Relaxed point defects in SiO2 (C2/c)

Each is one defect in a periodic cell, named by the atoms that it adds and removes. Nearby atoms may have rearranged, and its site needn't be the most stable one. Unless it was free, the lattice is the bulk crystal's, which may come from another functional.

Al in place of one Si atom (AlO48Si23, charge +1, atomic moments summing to 1.7 μB), loosely relaxed in r2SCAN:
72
Lattice="0 -9.7343 0 5.4785 -4.8672 -6.7682 8.3071 0 6.8049" pbc="T T T"
O 5.42 -13.407 -5.579
O 5.337 -8.643 -5.505
Si 4.109 -9.59 -5.074
O 7.768 -14.246 -4.64
O 7.745 -9.379 -4.617
Si 8.218 -10.903 -4.397
Si 8.168 -6.059 -4.393
O 4.6 -10.528 -3.85
O 4.468 -5.658 -3.719
O 7.815 -11.401 -2.918
O 7.77 -6.503 -2.895
Si 4.228 -10.993 -2.353
Si 4.174 -6.129 -2.215
O 9.504 -13.279 -2.102
O 2.631 -10.83 -2.15
O 9.5 -8.381 -2.117
O 4.642 -2.803 -2.134
O 4.594 -7.669 -2.025
O 2.572 -5.995 -2.037
Si 8.264 -12.341 -1.676
Si 8.263 -7.441 -1.674
Si 1.342 -5.032 -1.627
O 11.942 -7.67 -1.323
O 11.88 -12.538 -1.211
O 5.018 -10.107 -1.242
O 7.031 -8.387 -1.229
O 4.981 -5.22 -1.157
O 7.024 -3.543 -1.246
Si 12.345 -6.123 -1.129
Si 12.291 -10.993 -0.992
Si 5.452 -8.577 -0.978
Si 5.435 -3.676 -1.016
O 1.822 -8.969 -0.485
O 8.755 -6.501 -0.454
O 8.711 -11.399 -0.434
O 1.822 -4.069 -0.434
O 12.006 -5.645 0.364
O 11.924 -10.525 0.505
O 5.065 -8.124 0.521
O 5.037 -3.186 0.464
Si 8.309 -10.902 1.046
Si 1.548 -8.467 1.023
Si 8.361 -6.06 1.046
Si 1.449 -3.617 1.072
O 1.997 -6.939 1.231
O 6.774 -6.218 1.247
O 6.72 -11.036 1.269
O 8.785 -9.381 1.268
O 8.765 -4.514 1.293
O 1.867 -2.073 1.289
Si 5.544 -7.137 1.718
Al 12.409 -4.677 1.725
Si 5.505 -2.27 1.703
O 9.181 -6.943 2.132
O 4.328 -6.17 2.148
O 9.045 -11.807 2.191
O 11.187 -8.645 2.164
O 11.109 -3.651 2.249
O 4.276 -1.35 2.172
Si 9.597 -8.485 2.353
Si 9.5 -3.6 2.398
O 5.986 -3.253 2.901
O 6.015 -8.051 2.956
O 9.217 -8.94 3.855
O 9.225 -4.115 3.903
Si 5.615 -8.547 4.434
Si 5.6 -3.708 4.4
O 6.076 -0.355 4.563
O 6.027 -5.239 4.664
Si 9.699 -9.897 5.053
O 8.47 -1.116 5.484
O 8.411 -5.965 5.575

Al in place of one Si atom (AlO48Si23, charge +2, atomic moments summing to 2.6 μB), loosely relaxed in r2SCAN:
72
Lattice="0 -9.7343 0 5.4785 -4.8672 -6.7682 8.3071 0 6.8049" pbc="T T T"
O 5.422 -13.393 -5.57
O 5.337 -8.643 -5.513
Si 4.108 -9.587 -5.077
O 7.772 -14.239 -4.636
O 7.747 -9.373 -4.617
Si 8.219 -10.898 -4.404
Si 8.161 -6.053 -4.395
O 4.598 -10.523 -3.849
O 4.486 -5.665 -3.733
O 7.83 -11.4 -2.921
O 7.777 -6.499 -2.892
Si 4.228 -10.99 -2.349
O 2.633 -10.829 -2.153
Si 4.174 -6.141 -2.233
O 9.504 -13.277 -2.098
O 9.496 -8.384 -2.12
O 4.639 -2.803 -2.141
O 4.595 -7.678 -2.031
O 2.574 -5.997 -2.041
Si 8.266 -12.336 -1.671
Si 8.263 -7.444 -1.67
Si 1.346 -5.029 -1.633
O 11.939 -7.68 -1.322
O 7.023 -3.541 -1.253
O 11.89 -12.539 -1.202
O 5.029 -10.113 -1.243
O 7.033 -8.387 -1.225
O 4.988 -5.225 -1.176
Si 12.35 -6.139 -1.116
Si 12.297 -10.992 -0.992
Si 5.453 -8.58 -0.982
Si 5.433 -3.681 -1.028
O 1.821 -8.982 -0.475
O 8.756 -6.497 -0.452
O 8.706 -11.398 -0.426
O 1.826 -4.062 -0.438
O 12.017 -5.661 0.377
O 11.92 -10.523 0.505
O 5.066 -8.13 0.521
O 5.037 -3.189 0.455
Si 1.547 -8.46 1.027
Si 8.362 -6.053 1.05
Si 8.305 -10.899 1.054
Si 1.451 -3.613 1.068
O 2.003 -6.931 1.222
O 6.773 -6.222 1.24
O 6.713 -11.036 1.269
O 8.778 -9.375 1.267
O 8.752 -4.506 1.294
O 1.858 -2.069 1.291
Si 5.543 -7.141 1.713
Al 12.409 -4.662 1.725
Si 5.503 -2.275 1.702
O 9.181 -6.941 2.134
O 9.035 -11.799 2.203
O 11.187 -8.643 2.172
O 4.334 -6.166 2.151
O 11.1 -3.65 2.223
O 4.271 -1.358 2.172
Si 9.592 -8.485 2.352
Si 9.499 -3.592 2.397
O 5.973 -3.263 2.898
O 6.008 -8.044 2.967
O 9.226 -8.939 3.859
O 9.226 -4.116 3.9
Si 5.617 -8.542 4.449
Si 5.597 -3.716 4.404
O 6.065 -0.354 4.588
O 6.016 -5.249 4.667
Si 9.701 -9.899 5.061
O 8.471 -1.128 5.472
O 8.413 -5.958 5.58

Al in place of one Si atom (AlO96Si47, charge -1), loosely relaxed in r2SCAN:
144
Lattice="5.4785 -9.7343 -6.7682 -5.4785 -9.7343 6.7682 -13.7856 0 -0.0367" pbc="T T T"
Al -6.816 -8.399 -5.792
Si 0.036 -10.926 -5.735
O -8.517 -8.587 -5.593
O -1.553 -11.075 -5.523
O 0.449 -9.388 -5.499
Si -2.789 -12.011 -5.083
Si 4.107 -9.54 -5.101
O 0.836 -11.822 -4.645
O -4.009 -11.085 -4.631
O -5.985 -9.334 -4.579
O 2.834 -8.652 -4.622
O 0.827 -6.956 -4.644
Si -5.605 -10.855 -4.419
Si 1.26 -8.495 -4.413
O -2.307 -12.956 -3.858
O -9.24 -10.509 -3.9
O -2.312 -8.054 -3.86
O -9.209 -5.618 -3.864
O 0.919 -13.792 -2.901
O -5.984 -11.397 -2.933
O 0.879 -8.933 -2.906
O -5.96 -6.438 -2.941
Si -9.585 -15.809 -2.37
Si -2.688 -13.394 -2.354
Si -9.587 -10.94 -2.397
Si -2.69 -8.501 -2.358
Si -9.584 -6.074 -2.369
Si -2.685 -3.638 -2.357
O -11.172 -15.657 -2.157
O -2.24 -14.922 -2.122
O -4.279 -13.271 -2.131
O -9.146 -12.475 -2.146
O -11.179 -10.806 -2.146
O -2.25 -10.037 -2.125
O -4.274 -8.351 -2.129
O -9.156 -7.608 -2.144
O -11.175 -5.925 -2.142
O -2.243 -5.172 -2.125
O -4.276 -3.5 -2.139
Si -12.404 -14.73 -1.697
Si -5.516 -12.323 -1.714
Si -12.415 -9.869 -1.72
Si -5.517 -7.405 -1.733
Si -12.406 -4.98 -1.712
Si -5.514 -2.565 -1.712
O -1.907 -17.343 -1.274
O 0.144 -15.671 -1.252
O -8.785 -14.909 -1.285
O -6.752 -13.259 -1.266
O -1.895 -12.479 -1.273
O -8.781 -10.04 -1.308
O -6.752 -8.347 -1.291
O -1.881 -7.604 -1.27
O -8.779 -5.182 -1.28
O -6.745 -3.507 -1.277
O -1.885 -2.745 -1.274
O 0.138 -10.812 -1.25
O 0.147 -5.925 -1.247
Si -8.347 -13.374 -1.061
Si -8.339 -8.508 -1.076
Si -8.337 -3.647 -1.06
Si -1.442 -15.822 -1.03
Si -1.455 -10.945 -1.044
Si -1.446 -6.069 -1.037
O -5.056 -16.238 -0.475
O -11.94 -13.78 -0.473
O -5.048 -11.39 -0.479
O -11.951 -8.925 -0.491
O -5.058 -6.483 -0.479
O -11.948 -4.041 -0.48
O -5.06 -1.633 -0.47
O -8.727 -17.782 0.448
O -8.726 -12.923 0.44
O -8.716 -8.069 0.434
O -8.718 -3.211 0.443
O -1.821 -15.351 0.465
O -1.826 -10.501 0.459
O -1.82 -5.621 0.466
O -1.866 -0.783 0.456
Si -5.432 -15.787 1.029
Si -12.297 -13.325 1.036
Si -5.428 -10.924 1.015
Si -12.323 -8.474 1.011
Si -5.431 -6.054 1.026
Si -12.314 -3.579 1.027
O -11.863 -16.474 1.187
O -7.022 -15.915 1.234
O -11.9 -11.767 1.223
O -7.022 -11.054 1.235
O -4.983 -9.389 1.212
O -13.915 -8.616 1.223
O -11.888 -6.939 1.236
O -7.024 -6.192 1.245
O -13.909 -3.742 1.237
O -4.978 -14.257 1.26
O -13.892 -13.487 1.25
O -4.99 -4.522 1.275
O -11.875 -2.056 1.261
Si -8.266 -16.841 1.681
Si -15.135 -14.424 1.664
Si -8.259 -11.989 1.673
Si -15.148 -9.562 1.654
Si -8.26 -7.133 1.671
Si -15.143 -4.682 1.664
O -9.456 -15.87 2.148
O -2.589 -13.482 2.127
O -4.633 -11.821 2.104
O -9.493 -11.046 2.105
O -11.518 -9.36 2.104
O -2.6 -8.623 2.109
O -4.633 -6.963 2.104
O -9.495 -6.191 2.101
O -11.521 -4.509 2.101
O -2.601 -3.754 2.136
O -11.446 -14.121 2.162
Si -11.068 -15.701 2.314
Si -4.182 -13.348 2.343
Si -11.086 -10.9 2.322
Si -4.198 -8.502 2.323
Si -11.086 -6.042 2.325
Si -4.192 -3.618 2.361
O -7.797 -12.929 2.903
O -14.671 -10.498 2.88
O -7.807 -8.072 2.904
O -14.683 -5.624 2.894
O -4.559 -13.793 3.847
O -11.452 -11.351 3.828
O -4.596 -8.989 3.793
O -11.459 -6.498 3.827
Si -15.076 -10.957 4.378
Si -8.175 -8.517 4.412
O -16.674 -10.873 4.525
O -14.604 -12.485 4.614
O -7.73 -10.048 4.636
O -9.771 -8.381 4.626
O -14.618 -7.606 4.615
Si -17.865 -9.879 5.025
Si -11.006 -7.441 5.062
O -5.333 -10.82 5.494
O -14.283 -10.045 5.464
O -12.246 -8.373 5.495
Si -6.919 -10.942 5.731
Si -13.845 -8.512 5.715
O -17.32 -8.949 6.174

Al in place of one Si atom (AlO48Si23, charge -1), relaxed in HSE06:
72
Lattice="0 -9.7343 0 5.4785 -4.8672 -6.7682 8.3071 0 6.8049" pbc="T T T"
O 5.257 -13.488 -5.551
O 5.373 -8.645 -5.469
Si 4.133 -9.582 -5.067
O 7.805 -14.234 -4.552
O 7.812 -9.296 -4.582
Si 8.192 -10.868 -4.426
Si 8.175 -6.021 -4.392
O 4.537 -5.665 -3.858
O 4.579 -10.51 -3.831
O 7.837 -11.335 -2.91
O 7.806 -6.555 -2.904
Si 4.191 -6.082 -2.352
Si 4.166 -10.968 -2.345
O 2.57 -10.9 -2.203
O 9.505 -13.253 -2.097
O 9.494 -8.416 -2.071
O 4.632 -7.61 -2.108
O 2.61 -5.924 -2.099
O 4.64 -2.751 -2.101
Si 8.265 -12.309 -1.708
Si 8.244 -7.482 -1.674
Si 1.374 -5.002 -1.653
O 11.886 -12.48 -1.252
O 4.936 -10.048 -1.256
O 5.01 -5.186 -1.279
O 7.031 -3.512 -1.278
O 7 -8.411 -1.239
O 11.878 -7.619 -1.248
Si 12.345 -10.962 -0.996
Si 5.403 -8.525 -1.023
Si 12.331 -6.091 -0.999
Si 5.448 -3.659 -1.042
O 1.913 -8.97 -0.572
O 8.711 -11.407 -0.445
O 8.697 -6.539 -0.441
O 1.825 -4.057 -0.426
O 11.98 -10.514 0.504
O 5.048 -8.073 0.48
O 11.921 -5.683 0.498
O 5.092 -3.237 0.47
Al 1.479 -8.44 1.011
Si 8.341 -10.971 1.055
Si 8.341 -6.107 1.066
Si 1.486 -3.597 1.086
O 1.918 -6.788 1.231
O 6.753 -11.095 1.286
O 8.81 -9.445 1.25
O 6.756 -6.236 1.283
O 8.761 -4.579 1.327
O 1.891 -2.056 1.282
Si 5.504 -7.146 1.718
Si 12.407 -4.708 1.708
Si 5.517 -2.303 1.716
O 9.118 -11.879 2.14
O 11.186 -8.658 2.148
O 9.141 -7.022 2.13
O 4.321 -6.168 2.174
O 11.135 -3.824 2.178
O 4.289 -1.385 2.158
Si 9.591 -8.552 2.352
Si 9.563 -3.67 2.4
O 5.969 -8.097 2.938
O 5.971 -3.246 2.947
O 9.182 -9.033 3.82
O 9.196 -4.081 3.914
Si 5.611 -8.526 4.447
Si 5.603 -3.667 4.457
O 6.062 -5.189 4.699
O 6.054 -0.317 4.687
Si 9.686 -9.911 5.093
O 8.435 -1.106 5.535
O 8.45 -5.953 5.554

Al in place of one Si atom (AlO48Si23, atomic moments summing to 0.9 μB), loosely relaxed in HSE06:
72
Lattice="0 -9.7343 0 5.4785 -4.8672 -6.7682 8.3071 0 6.8049" pbc="T T T"
O 5.351 -8.658 -5.462
O 5.413 -13.628 -5.319
Si 4.113 -9.598 -5.058
Si 4.086 -4.8 -5.035
O 7.729 -14.252 -4.569
O 7.821 -9.254 -4.595
Si 8.22 -10.818 -4.411
Si 8.141 -6.111 -4.4
O 4.572 -10.519 -3.821
O 4.498 -5.764 -3.826
O 7.84 -11.309 -2.916
O 7.774 -6.565 -2.909
Si 4.163 -10.982 -2.335
Si 4.166 -6.126 -2.292
O 2.565 -10.906 -2.2
O 9.497 -13.236 -2.12
O 9.46 -8.42 -2.071
O 4.594 -7.651 -2.052
O 2.591 -5.941 -2.065
O 4.621 -2.773 -2.11
Si 8.256 -12.295 -1.714
Si 8.219 -7.489 -1.655
Si 1.356 -4.998 -1.667
O 5.011 -5.201 -1.271
O 7.023 -3.516 -1.319
O 11.889 -12.493 -1.225
O 4.928 -10.08 -1.222
O 6.978 -8.411 -1.215
O 11.854 -7.619 -1.248
Si 5.446 -3.666 -1.051
Si 12.32 -10.957 -1.001
Si 5.387 -8.556 -0.977
Si 12.328 -6.097 -1.032
O 1.882 -8.95 -0.619
O 8.69 -6.519 -0.457
O 8.686 -11.407 -0.443
O 1.799 -4.052 -0.439
O 11.978 -10.538 0.512
O 5.032 -8.081 0.523
O 11.976 -5.655 0.48
O 5.101 -3.222 0.459
Al 1.552 -8.356 0.92
Si 8.337 -10.954 1.055
Si 8.35 -6.084 1.055
Si 1.449 -3.61 1.065
O 8.795 -9.422 1.225
O 1.953 -6.748 1.234
O 6.75 -11.076 1.32
O 6.766 -6.217 1.276
O 8.793 -4.557 1.302
O 1.818 -2.047 1.263
Si 5.521 -7.121 1.733
Si 5.508 -2.286 1.705
O 9.153 -11.857 2.124
O 11.174 -8.663 2.141
O 9.16 -6.998 2.113
O 4.242 -1.353 2.101
O 4.34 -6.129 2.178
O 11.183 -3.817 2.156
Si 9.58 -8.537 2.329
Si 9.592 -3.649 2.377
O 5.984 -8.066 2.955
O 5.914 -3.22 2.953
O 9.163 -9.034 3.792
O 9.229 -4.076 3.885
Si 5.608 -8.516 4.452
Si 5.569 -3.668 4.461
O 6.027 -5.191 4.7
O 6.034 -0.316 4.681
Si 9.671 -9.922 5.045
O 8.425 -5.943 5.534
O 8.43 -1.113 5.503

Al in place of one Si atom (AlO48Si23, charge +1, atomic moments summing to 1.7 μB), loosely relaxed in HSE06:
72
Lattice="0 -9.7343 0 5.4785 -4.8672 -6.7682 8.3071 0 6.8049" pbc="T T T"
O 5.313 -13.548 -5.452
O 5.351 -8.635 -5.49
Si 4.12 -9.579 -5.065
O 7.806 -9.26 -4.618
O 7.811 -14.287 -4.511
Si 8.277 -10.789 -4.383
Si 8.206 -6.192 -4.382
O 4.593 -10.492 -3.82
O 4.542 -5.714 -3.832
O 7.873 -11.274 -2.899
O 7.805 -6.597 -2.9
Si 4.202 -10.946 -2.33
Si 4.178 -6.102 -2.303
O 9.506 -13.22 -2.132
O 2.604 -10.826 -2.148
O 9.432 -8.485 -2.086
O 2.598 -5.938 -2.084
O 4.623 -2.747 -2.117
O 4.597 -7.63 -2.044
Si 8.278 -12.278 -1.702
Si 1.36 -4.998 -1.68
Si 8.242 -7.511 -1.624
O 7.029 -3.498 -1.361
O 5.016 -5.178 -1.279
O 11.912 -12.514 -1.215
O 4.944 -10.053 -1.201
O 6.981 -8.384 -1.163
O 11.776 -7.651 -1.232
Si 12.286 -6.144 -1.078
Si 5.458 -3.647 -1.064
Si 12.336 -10.976 -0.989
Si 5.392 -8.524 -0.957
O 1.58 -9.097 -0.501
O 8.751 -6.524 -0.459
O 1.814 -4.042 -0.458
O 8.711 -11.414 -0.42
O 5.133 -3.204 0.449
O 11.982 -10.534 0.518
O 4.993 -8.067 0.541
O 12.07 -5.687 0.452
Al 1.499 -8.351 1.029
Si 8.365 -6.07 1.041
Si 1.448 -3.605 1.041
Si 8.373 -10.94 1.072
O 8.816 -9.402 1.234
O 6.784 -6.236 1.232
O 2.059 -6.799 1.266
O 8.76 -4.529 1.286
O 1.846 -2.04 1.258
O 6.79 -11.073 1.353
Si 5.539 -7.109 1.735
Si 12.372 -4.801 1.747
Si 5.559 -2.299 1.704
O 9.181 -6.963 2.116
O 11.151 -3.855 2.132
O 4.291 -1.352 2.101
O 9.188 -11.833 2.153
O 11.19 -8.643 2.156
O 4.39 -6.079 2.193
Si 9.599 -8.502 2.323
Si 9.568 -3.647 2.374
O 6.003 -8.052 2.957
O 5.908 -3.242 2.959
O 9.176 -8.987 3.803
O 9.213 -4.079 3.88
Si 5.618 -8.508 4.451
Si 5.545 -3.721 4.454
O 6.04 -5.228 4.695
O 6.009 -0.322 4.67
Si 9.593 -9.99 4.979
O 8.387 -1.237 5.358
O 8.444 -5.948 5.558
